Relaxed structures: Pnma PtSi(011) on Fdd2 Au2O3(010)

2 cells of PtSi(011) on 4 of Au2O3(010), with [100] along [101]; the film is strained by +4.5% and −0.3% in the plane and −1.6% along its normal. The learned potential PET-MAD placed the film on the substrate, for up to three pairs of terminations. DFT then relaxed up to 6 Å on each side of the interface, with the rest of the substrate held and the rest of the film rigid, and the same atoms of each slab alone.

The interface (56 Au, 84 O, 32 Pt and 32 Si atoms), relaxed in r2SCAN+rVV10:
204
Lattice="1.9234 5.271 0 -13.4638 5.271 0 0 0 48" pbc="T T F"
O -4.677 2.662 7.211
O -0.831 2.662 7.211
O -10.448 7.933 7.211
O -6.601 7.933 7.211
Au -3.284 1.391 7.725
Au -12.901 6.662 7.725
Au -9.054 6.662 7.725
Au -5.207 6.662 7.725
O -11.544 5.267 7.992
O -7.698 5.267 7.992
O -3.851 5.267 7.992
O -0.004 5.267 7.992
Au -8.853 3.848 8.73
Au -5.006 3.848 8.73
Au -1.159 3.848 8.73
Au -10.776 9.119 8.73
O -2.52 2.453 9.352
O -12.137 7.724 9.352
O -8.29 7.724 9.352
O -4.443 7.724 9.352
O -9.161 5.088 10.366
O -5.314 5.088 10.366
O -1.467 5.088 10.366
O -11.084 10.359 10.366
Au -1.972 1.235 10.85
Au -11.588 6.506 10.85
Au -7.742 6.506 10.85
Au -3.895 6.506 10.85
O -4.562 2.629 11.438
O -0.716 2.629 11.438
O -10.333 7.9 11.438
O -6.486 7.9 11.438
Au -9.643 4.037 12.01
Au -5.796 4.037 12.01
Au -1.949 4.037 12.01
Au -11.566 9.308 12.01
O -11.059 5.463 12.486
O -7.212 5.463 12.486
O -3.365 5.463 12.486
O 0.482 5.463 12.486
O -6.25 2.827 13.585
O -2.403 2.827 13.585
O -12.02 8.098 13.585
O -8.173 8.098 13.585
Au -0.983 1.401 14.056
Au -10.6 6.672 14.056
Au -6.753 6.672 14.056
Au -2.907 6.672 14.056
O -13.203 5.271 14.643
O -9.357 5.271 14.643
O -5.51 5.271 14.643
O -1.663 5.271 14.643
Au -6.753 3.87 15.231
Au -2.907 3.87 15.231
Au 0.94 3.87 15.231
Au -8.677 9.141 15.231
O -4.327 2.444 15.701
O -0.48 2.444 15.701
O -10.097 7.715 15.701
O -6.25 7.715 15.701
O -11.059 5.079 16.8
O -7.212 5.079 16.8
O -3.365 5.079 16.8
O 0.482 5.079 16.8
Au -0.022 1.234 17.271
Au -9.639 6.505 17.271
Au -5.792 6.505 17.271
Au -1.945 6.505 17.271
O -6.471 2.635 17.859
O -2.625 2.635 17.859
O -12.242 7.907 17.859
O -8.395 7.907 17.859
Au -7.715 4.037 18.446
Au -3.868 4.037 18.446
Au -0.022 4.037 18.446
Au -9.639 9.307 18.446
O -12.982 5.463 18.917
O -9.135 5.463 18.917
O -5.288 5.463 18.917
O -1.441 5.463 18.917
O -4.327 2.827 20.016
O -0.48 2.827 20.016
O -10.097 8.098 20.016
O -6.25 8.098 20.016
Au -2.907 1.401 20.486
Au -12.524 6.672 20.486
Au -8.677 6.672 20.486
Au -4.83 6.672 20.486
O -11.28 5.271 21.074
O -7.433 5.271 21.074
O -3.586 5.271 21.074
O 0.26 5.271 21.074
Au -8.677 3.87 21.662
Au -4.83 3.87 21.662
Au -0.983 3.87 21.662
Au -10.6 9.141 21.662
O -2.403 2.444 22.132
O -12.02 7.715 22.132
O -8.173 7.715 22.132
O -4.327 7.715 22.132
O -9.135 5.079 23.231
O -5.288 5.079 23.231
O -1.441 5.079 23.231
O -11.059 10.35 23.231
Au -1.95 1.218 23.697
Au -11.552 6.493 23.692
Au -7.718 6.509 23.7
Au -3.883 6.506 23.686
O -10.303 7.892 24.248
O -4.59 2.646 24.295
O -0.721 2.627 24.267
O -6.468 7.901 24.275
Au -11.56 9.271 24.837
Au -9.621 4.023 24.871
Au -1.954 4.004 24.879
Au -5.812 4.05 24.888
O 0.483 5.426 25.33
O -3.383 5.468 25.337
O -11.025 5.45 25.357
O -7.204 5.505 25.383
O -12.061 8 26.282
O -2.418 2.784 26.397
O -8.182 8.133 26.4
O -6.268 2.911 26.453
Au -2.986 6.755 26.834
Au -1.056 1.362 26.939
Au -10.652 6.654 26.921
Au -6.851 6.742 26.954
O -11.399 10.458 27.558
O -9.478 5.362 27.857
O -1.718 5.424 27.929
Au 0.759 3.766 28.044
O -5.682 5.471 28.18
Au -8.925 9.29 28.311
Au -3.025 3.892 28.365
Au -7.051 3.976 28.485
O -4.445 2.413 28.643
O -0.637 2.392 28.586
O -10.248 7.734 28.581
O -6.454 7.713 28.731
Si -2.183 6.185 29.335
Si -5.925 6.352 29.621
Si -9.777 7.386 30.113
Si 0.579 4.248 30.23
Pt -8.049 5.667 30.805
Pt -3.946 6.957 30.919
Pt -10.499 9.707 30.932
Pt -1.369 3.02 30.983
Pt -7.898 8.546 31.162
Pt -5.428 4.557 31.264
Pt -0.978 5.913 31.279
Pt -11.979 7.322 31.278
Si -0.541 0.88 31.73
Si -3.711 2.975 31.714
Si -7.45 3.376 31.724
Si -10.382 5.506 31.705
Si -8.064 6.807 32.908
Si -1.455 4.126 33.014
Si -4.536 6.065 32.986
Si -11.222 8.827 33.028
Pt -2.244 6.351 33.839
Pt 0.24 2.445 33.928
Pt -6.533 5.067 33.907
Pt 0.614 5.32 33.931
Pt -8.931 8.939 33.909
Pt -10.409 6.505 33.952
Pt -3.713 3.893 34.115
Pt -6.104 7.918 34.064
Si -2.08 2.193 34.887
Si -5.718 2.774 34.867
Si -8.818 4.846 34.869
Si -12.447 5.457 34.86
Si 0.325 3.443 36.04
Si -2.783 5.521 36.033
Si -6.407 6.078 36.04
Si -9.515 8.157 36.033
Pt -4.763 4.385 36.884
Pt -0.458 5.628 36.877
Pt -11.495 7.021 36.884
Pt -7.19 8.264 36.877
Pt -1.974 3.234 37.08
Pt -8.706 5.87 37.08
Pt -4.387 7.226 37.07
Pt -11.118 9.861 37.07
Si -0.363 1.49 37.917
Si -3.975 2.147 37.914
Si -7.095 4.126 37.917
Si -10.707 4.782 37.914
Si -1.106 4.79 39.14
Si -4.713 5.433 39.138
Si -7.838 7.426 39.14
Si -11.445 8.068 39.138
Pt -3.126 3.638 39.827
Pt 1.243 5.03 39.83
Pt -9.858 6.273 39.827
Pt -5.489 7.666 39.83
Pt -0.306 2.579 40.029
Pt -7.038 5.215 40.029
Pt -2.71 6.545 40.03
Pt -9.442 9.18 40.03
Si -2.309 1.425 40.798
Si -5.406 3.503 40.8
Si -9.04 4.06 40.798
Si -12.138 6.138 40.8

The strained slab of Pnma PtSi(011) alone (32 Pt and 32 Si atoms), relaxed in r2SCAN+rVV10:
64
Lattice="1.9234 5.271 0 -13.4638 5.271 0 0 0 24" pbc="T T F"
Si 0.575 4.158 6.527
Si -3.047 4.801 6.539
Si -6.157 6.794 6.527
Si -9.779 7.436 6.539
Pt -1.4 3.068 7.48
Pt -8.132 5.704 7.48
Pt -3.834 6.979 7.469
Pt -10.566 9.614 7.469
Pt -5.398 4.641 7.668
Pt -1.119 5.903 7.669
Pt -12.13 7.276 7.668
Pt -7.851 8.539 7.669
Si -0.677 0.814 8.245
Si -7.409 3.45 8.245
Si -3.761 2.889 8.255
Si -10.493 5.525 8.255
Si -1.414 4.202 9.534
Si -4.549 6.126 9.534
Si -8.146 6.837 9.534
Si -11.281 8.762 9.534
Pt 0.191 2.461 10.415
Pt -6.541 5.096 10.415
Pt -2.234 6.335 10.414
Pt -8.966 8.971 10.414
Pt 0.592 5.338 10.548
Pt -6.14 7.974 10.548
Pt -3.768 3.897 10.557
Pt -10.5 6.532 10.557
Si -2.118 2.227 11.405
Si -5.755 2.807 11.402
Si -8.85 4.862 11.405
Si -12.487 5.443 11.402
Si 0.308 3.437 12.569
Si -2.8 5.515 12.562
Si -6.424 6.072 12.569
Si -9.532 8.151 12.562
Pt -4.78 4.379 13.413
Pt -0.474 5.622 13.406
Pt -11.512 7.015 13.413
Pt -7.207 8.258 13.406
Pt -1.991 3.228 13.609
Pt -8.723 5.864 13.609
Pt -4.403 7.22 13.599
Pt -11.135 9.855 13.599
Si -0.38 1.484 14.446
Si -3.991 2.14 14.443
Si -7.111 4.12 14.446
Si -10.723 4.776 14.443
Si -1.122 4.784 15.669
Si -4.73 5.427 15.667
Si -7.854 7.42 15.669
Si -11.462 8.062 15.667
Pt -3.143 3.632 16.356
Pt 1.226 5.024 16.359
Pt -9.875 6.267 16.356
Pt -5.506 7.66 16.359
Pt -0.323 2.573 16.558
Pt -7.055 5.209 16.558
Pt -2.727 6.539 16.559
Pt -9.459 9.174 16.559
Si -2.325 1.419 17.328
Si -5.423 3.497 17.329
Si -9.057 4.054 17.328
Si -12.155 6.132 17.329
